Relaxed point defects in BaSiO3 (R-3m)

Each is one defect in a periodic cell, named by the atoms that it adds and removes. Nearby atoms may have rearranged, and its site needn't be the most stable one. Unless it was free, the lattice is the bulk crystal's, which may come from another functional.

One interstitial He atom (Ba12HeO36Si12), relaxed in r2SCAN with the lattice free:
61
Lattice="5.5751 3.2188 -6.6747 0 6.4376 6.6747 0 0 20.0241" pbc="T T T"
Si 2.782 1.612 -0.941
O 4.175 2.411 0.005
Ba 2.791 4.83 0.012
O 0 1.86 2.171
O 1.177 3.898 2.171
O 4.388 3.949 2.169
O 2.826 6.654 2.169
O 4.013 8.71 2.169
Si 2.82 8.028 3.337
Ba 0 0.016 4.268
Ba 2.774 4.82 4.268
O 1.177 2.539 4.501
O 4.4 2.553 4.508
O 3.978 7.36 4.499
Si 0 3.219 5.717
O 0 1.609 6.662
Ba 2.784 1.612 6.686
O 1.394 4.024 6.662
O 4.187 4.019 6.679
Ba 0 6.433 6.686
O 2.787 6.445 6.679
Si 0 0.027 7.629
Si 2.764 4.815 7.629
O 1.188 0.73 8.843
O 2.749 3.435 8.843
O 1.562 5.492 8.843
O 3.882 5.46 8.857
Ba 0 3.219 9.041
Ba 2.804 8.038 9.069
Si 0 0.038 10.012
Si 2.755 4.809 10.012
O 0 1.374 11.174
O 1.598 4.141 11.174
O 3.952 4.143 11.183
O 2.777 6.179 11.183
Si 2.793 4.831 12.408
Ba 0 3.219 13.093
O 2.788 3.226 13.354
O 1.4 5.63 13.354
O 4.187 5.636 13.351
He 0 3.219 15.369
O 1.693 2.241 15.531
O 0 5.174 15.531
O 4.398 7.117 15.52
Ba 0 0.018 15.743
Ba 2.772 4.819 15.743
Ba 2.801 8.039 17.617
Ba 0 3.219 17.721
O 2.798 2.96 17.857
O 1.175 5.771 17.857
O 4.398 5.758 17.85
Si 0 6.432 19.083
O 1.388 2.418 20.025
O 0 4.821 20.025
O 1.388 7.238 20.029
O 4.181 7.243 20.012
Si 0 3.219 20.983
Si 2.811 8.034 20.979
Si 0 3.219 23.359
O 0 4.578 24.525
O 1.623 7.362 24.532
